Relaxed structures: P4/nmm NdOBr(001) on Pnma Sb2S3(100)

8 cells of NdOBr(001) on 3 of Sb2S3(100), with [1-10] along [001]; the film is strained by +0.6% and −2.0% in the plane and +1.5% along its normal. The learned potential PET-MAD placed the film on the substrate, for up to three pairs of terminations. DFT then relaxed up to 6 Å on each side of the interface, with the rest of the substrate held and the rest of the film rigid, and the same atoms of each slab alone.

The interface (48 Br, 48 Nd, 48 O, 72 S and 48 Sb atoms), relaxed in r2SCAN+rVV10:
264
Lattice="0 11.2201 0 -11.5166 0 0 0 0 60.48" pbc="T T F"
S -10.566 2.081 7.32
S -6.727 2.081 7.32
S -2.888 2.081 7.32
Sb -8.645 0.428 8.009
Sb -4.806 0.428 8.009
Sb -0.967 0.428 8.009
S -8.645 4.945 8.06
S -4.807 4.945 8.06
S -0.968 4.945 8.06
S -10.561 9.772 9.136
S -6.722 9.772 9.136
S -2.883 9.772 9.136
Sb -10.565 3.829 9.248
Sb -6.726 3.829 9.248
Sb -2.887 3.829 9.248
Sb -8.642 7.598 9.997
Sb -4.803 7.598 9.997
Sb -0.964 7.598 9.997
S -8.642 1.307 10.28
S -4.803 1.307 10.28
S -0.964 1.307 10.28
S -10.562 6.249 11.031
S -6.724 6.249 11.031
S -2.885 6.249 11.031
Sb -10.568 10.801 11.372
Sb -6.729 10.801 11.372
Sb -2.89 10.801 11.372
S -8.643 9.023 12.048
S -4.805 9.023 12.048
S -0.966 9.023 12.048
S -10.557 3.47 13.05
S -6.718 3.47 13.05
S -2.879 3.47 13.05
Sb -8.637 5.224 13.702
Sb -4.799 5.224 13.702
Sb -0.96 5.224 13.702
S -8.637 0.681 13.974
S -4.799 0.681 13.974
S -0.96 0.681 13.974
S -10.557 6.979 14.823
S -6.718 6.979 14.823
S -2.879 6.979 14.823
Sb -10.557 1.948 15.068
Sb -6.718 1.948 15.068
Sb -2.879 1.948 15.068
Sb -8.637 9.272 15.723
Sb -4.799 9.272 15.723
Sb -0.96 9.272 15.723
S -8.637 4.241 15.968
S -4.799 4.241 15.968
S -0.96 4.241 15.968
S -10.557 10.539 16.817
S -6.718 10.539 16.817
S -2.879 10.539 16.817
Sb -10.557 5.997 17.088
Sb -6.718 5.997 17.088
Sb -2.879 5.997 17.088
S -8.637 7.751 17.741
S -4.799 7.751 17.741
S -0.96 7.751 17.741
S -10.557 2.14 18.772
S -6.718 2.14 18.772
S -2.879 2.14 18.772
Sb -8.637 0.387 19.424
Sb -4.799 0.387 19.424
Sb -0.96 0.387 19.424
S -8.637 4.929 19.696
S -4.799 4.929 19.696
S -0.96 4.929 19.696
S -10.557 9.851 20.544
S -6.718 9.851 20.544
S -2.879 9.851 20.544
Sb -10.557 3.662 20.789
Sb -6.718 3.662 20.789
Sb -2.879 3.662 20.789
Sb -8.637 7.558 21.445
Sb -4.799 7.558 21.445
Sb -0.96 7.558 21.445
S -8.637 1.369 21.69
S -4.799 1.369 21.69
S -0.96 1.369 21.69
S -10.557 6.291 22.538
S -6.718 6.291 22.538
S -2.879 6.291 22.538
Sb -10.557 10.834 22.81
Sb -6.718 10.834 22.81
Sb -2.879 10.834 22.81
S -8.637 9.08 23.462
S -4.799 9.08 23.462
S -0.96 9.08 23.462
S -10.554 3.409 24.46
S -6.703 3.414 24.474
S -2.887 3.416 24.481
Sb -8.634 5.185 25.117
Sb -4.795 5.208 25.128
Sb -0.953 5.193 25.119
S -8.625 0.666 25.449
S -4.792 0.633 25.478
S -0.97 0.655 25.46
S -10.552 6.934 26.212
S -6.726 6.929 26.222
S -2.867 6.919 26.222
Sb -10.553 1.971 26.512
Sb -6.718 1.969 26.517
Sb -2.874 1.967 26.52
Sb -8.632 9.425 27.192
Sb -4.794 9.422 27.239
Sb -0.962 9.42 27.215
S -8.645 4.179 27.363
S -4.803 4.204 27.381
S -0.938 4.183 27.365
S -6.714 10.55 28.407
S -2.878 10.543 28.426
S -10.555 10.577 28.366
Sb -6.723 6.026 28.488
Sb -2.869 6.009 28.487
Sb -10.551 6.064 28.489
S -0.954 7.721 29.14
S -8.643 7.76 29.122
S -4.788 7.65 29.156
Br -5.116 3.646 32.024
Br -10.889 3.664 32.026
Br -2.229 0.848 32.057
Br -8.017 0.852 32.051
Br -7.965 6.363 32.121
Br -2.283 6.404 32.109
Br -10.861 9.235 32.099
Br -5.141 9.314 32.136
Nd -10.88 0.829 33.676
Nd -5.125 0.832 33.686
Nd -8 3.628 33.694
Nd -2.247 3.63 33.691
Nd -10.881 6.441 33.696
Nd -5.124 6.439 33.696
Nd -8.002 9.257 33.681
Nd -2.245 9.256 33.681
O -9.447 2.233 34.872
O -6.561 2.234 34.877
O -3.684 2.235 34.875
O -0.8 2.234 34.87
O -9.444 5.035 34.879
O -6.557 5.032 34.885
O -3.687 5.035 34.882
O -0.804 5.037 34.876
O -9.438 7.842 34.873
O -6.566 7.845 34.875
O -3.681 7.847 34.874
O -0.808 7.844 34.871
O -9.441 10.652 34.875
O -6.569 10.656 34.883
O -3.679 10.655 34.879
O -0.805 10.651 34.872
Nd -8.005 0.833 36.071
Nd -2.241 0.833 36.067
Nd -10.883 3.634 36.07
Nd -5.122 3.634 36.077
Nd -8.001 6.441 36.067
Nd -2.245 6.443 36.067
Nd -10.881 9.247 36.06
Nd -5.124 9.249 36.061
Br -10.882 0.831 37.601
Br -5.123 0.831 37.601
Br -8.002 3.636 37.601
Br -2.244 3.636 37.601
Br -10.882 6.442 37.601
Br -5.123 6.442 37.601
Br -8.002 9.246 37.601
Br -2.244 9.246 37.601
Br -8.002 0.832 39.762
Br -2.244 0.832 39.762
Br -10.881 3.637 39.762
Br -5.123 3.637 39.762
Br -8.002 6.442 39.762
Br -2.244 6.442 39.762
Br -10.881 9.247 39.762
Br -5.123 9.247 39.762
Nd -10.883 0.832 41.296
Nd -5.124 0.832 41.296
Nd -8.003 3.637 41.296
Nd -2.245 3.637 41.296
Nd -10.883 6.442 41.296
Nd -5.124 6.442 41.296
Nd -8.003 9.247 41.296
Nd -2.245 9.247 41.296
O -9.444 2.235 42.487
O -6.563 2.235 42.49
O -3.686 2.235 42.487
O -0.805 2.235 42.49
O -9.443 5.04 42.49
O -6.565 5.04 42.487
O -3.684 5.04 42.49
O -0.807 5.04 42.487
O -9.444 7.845 42.487
O -6.563 7.845 42.49
O -3.686 7.845 42.487
O -0.805 7.845 42.49
O -9.443 10.65 42.49
O -3.684 10.65 42.49
O -6.565 10.65 42.487
O -0.807 10.65 42.487
Nd -8.003 0.834 43.681
Nd -2.244 0.834 43.681
Nd -10.882 3.639 43.681
Nd -5.124 3.639 43.681
Nd -8.003 6.444 43.681
Nd -2.244 6.444 43.681
Nd -10.882 9.249 43.681
Nd -5.124 9.249 43.681
Br -10.882 0.831 45.216
Br -5.123 0.831 45.216
Br -8.002 3.636 45.216
Br -2.244 3.636 45.216
Br -10.882 6.442 45.216
Br -5.123 6.442 45.216
Br -8.002 9.246 45.216
Br -2.244 9.246 45.216
Br -8.002 0.832 47.376
Br -2.244 0.832 47.376
Br -10.881 3.637 47.376
Br -5.123 3.637 47.376
Br -8.002 6.442 47.376
Br -2.244 6.442 47.376
Br -10.881 9.247 47.376
Br -5.123 9.247 47.376
Nd -10.883 0.834 48.927
Nd -5.125 0.834 48.927
Nd -8.004 3.639 48.927
Nd -2.246 3.639 48.927
Nd -10.883 6.444 48.927
Nd -5.125 6.444 48.927
Nd -8.004 9.249 48.927
Nd -2.246 9.249 48.927
O -9.44 2.236 50.178
O -6.559 2.235 50.18
O -3.682 2.236 50.178
O -0.8 2.235 50.18
O -9.438 5.04 50.18
O -6.561 5.04 50.178
O -3.679 5.04 50.18
O -0.802 5.04 50.178
O -9.44 7.846 50.178
O -6.559 7.845 50.18
O -3.682 7.846 50.178
O -0.8 7.845 50.18
O -9.438 10.65 50.18
O -3.679 10.65 50.18
O -6.561 10.651 50.178
O -0.802 10.651 50.178
Nd -8.001 0.832 51.427
Nd -2.242 0.832 51.427
Nd -10.88 3.637 51.427
Nd -5.122 3.637 51.427
Nd -8.001 6.442 51.427
Nd -2.242 6.442 51.427
Nd -10.88 9.247 51.427
Nd -5.122 9.247 51.427
Br -10.88 0.831 53.068
Br -5.122 0.831 53.068
Br -8.001 3.636 53.068
Br -2.243 3.636 53.068
Br -10.88 6.441 53.068
Br -5.122 6.441 53.068
Br -8.001 9.246 53.068
Br -2.243 9.246 53.068

The strained slab of P4/nmm NdOBr(001) alone (48 Br, 48 Nd and 48 O atoms), relaxed in r2SCAN+rVV10:
144
Lattice="0 11.2201 0 -11.5166 0 0 0 0 34.56" pbc="T T F"
Br -8.004 0.828 6.848
Br -2.245 0.827 6.849
Br -10.883 3.632 6.849
Br -5.124 3.632 6.848
Br -8.003 6.437 6.848
Br -2.245 6.438 6.848
Br -10.882 9.242 6.848
Br -5.124 9.243 6.848
Nd -10.882 0.828 8.469
Nd -5.124 0.828 8.469
Nd -8.003 3.633 8.469
Nd -2.245 3.633 8.47
Nd -10.883 6.438 8.469
Nd -5.124 6.438 8.469
Nd -8.003 9.243 8.469
Nd -2.245 9.243 8.47
O -9.443 2.23 9.658
O -6.564 2.23 9.658
O -3.685 2.23 9.658
O -0.805 2.23 9.658
O -9.443 5.035 9.658
O -6.564 5.035 9.658
O -3.685 5.035 9.658
O -0.806 5.035 9.658
O -9.443 7.84 9.658
O -6.564 7.84 9.658
O -3.685 7.84 9.658
O -0.805 7.84 9.658
O -9.443 10.645 9.658
O -6.564 10.645 9.658
O -3.685 10.645 9.658
O -0.806 10.645 9.658
Nd -8.003 0.828 10.851
Nd -2.245 0.828 10.851
Nd -10.882 3.633 10.851
Nd -5.124 3.633 10.851
Nd -8.003 6.438 10.851
Nd -2.245 6.438 10.851
Nd -10.882 9.243 10.851
Nd -5.124 9.243 10.851
Br -10.883 0.827 12.394
Br -5.124 0.827 12.394
Br -8.003 3.632 12.394
Br -2.245 3.632 12.394
Br -10.883 6.437 12.394
Br -5.124 6.437 12.394
Br -8.003 9.242 12.394
Br -2.245 9.242 12.394
Br -8.003 0.827 14.554
Br -2.245 0.827 14.554
Br -10.882 3.632 14.554
Br -5.124 3.632 14.554
Br -8.003 6.437 14.554
Br -2.245 6.437 14.554
Br -10.882 9.242 14.554
Br -5.124 9.242 14.554
Nd -10.884 0.828 16.089
Nd -5.125 0.828 16.089
Nd -8.004 3.633 16.089
Nd -2.246 3.633 16.089
Nd -10.884 6.438 16.089
Nd -5.125 6.438 16.089
Nd -8.004 9.243 16.089
Nd -2.246 9.243 16.089
O -9.446 2.231 17.28
O -6.564 2.23 17.283
O -3.687 2.231 17.28
O -0.806 2.23 17.283
O -9.444 5.035 17.283
O -6.566 5.036 17.28
O -3.685 5.035 17.283
O -0.808 5.036 17.28
O -9.446 7.841 17.28
O -6.564 7.84 17.283
O -3.687 7.841 17.28
O -0.806 7.84 17.283
O -9.444 10.645 17.283
O -6.566 10.646 17.28
O -3.685 10.645 17.283
O -0.808 10.646 17.28
Nd -8.004 0.83 18.474
Nd -2.245 0.83 18.474
Nd -10.883 3.635 18.474
Nd -5.125 3.635 18.474
Nd -8.004 6.44 18.474
Nd -2.245 6.44 18.474
Nd -10.883 9.245 18.474
Nd -5.125 9.245 18.474
Br -10.883 0.827 20.008
Br -5.124 0.827 20.008
Br -8.003 3.632 20.008
Br -2.245 3.632 20.008
Br -10.883 6.437 20.008
Br -5.124 6.437 20.008
Br -8.003 9.242 20.008
Br -2.245 9.242 20.008
Br -8.003 0.827 22.169
Br -2.245 0.827 22.169
Br -10.882 3.632 22.169
Br -5.124 3.632 22.169
Br -8.003 6.437 22.169
Br -2.245 6.437 22.169
Br -10.882 9.242 22.169
Br -5.124 9.242 22.169
Nd -10.884 0.83 23.72
Nd -5.126 0.83 23.72
Nd -8.005 3.635 23.72
Nd -2.247 3.635 23.72
Nd -10.884 6.44 23.72
Nd -5.126 6.44 23.72
Nd -8.005 9.245 23.72
Nd -2.247 9.245 23.72
O -9.441 2.231 24.971
O -6.56 2.23 24.973
O -3.683 2.231 24.971
O -0.801 2.23 24.973
O -9.439 5.035 24.973
O -6.562 5.036 24.971
O -3.68 5.035 24.973
O -0.803 5.036 24.971
O -9.441 7.841 24.971
O -6.56 7.84 24.973
O -3.683 7.841 24.971
O -0.801 7.84 24.973
O -9.439 10.646 24.973
O -6.562 10.646 24.971
O -3.68 10.646 24.973
O -0.803 10.646 24.971
Nd -8.002 0.827 26.219
Nd -2.243 0.827 26.219
Nd -10.881 3.632 26.219
Nd -5.122 3.632 26.219
Nd -8.002 6.438 26.219
Nd -2.243 6.438 26.219
Nd -10.881 9.242 26.219
Nd -5.122 9.242 26.219
Br -10.881 0.826 27.86
Br -5.123 0.826 27.86
Br -8.002 3.631 27.86
Br -2.244 3.631 27.86
Br -10.881 6.436 27.86
Br -5.123 6.436 27.86
Br -8.002 9.241 27.86
Br -2.244 9.241 27.86
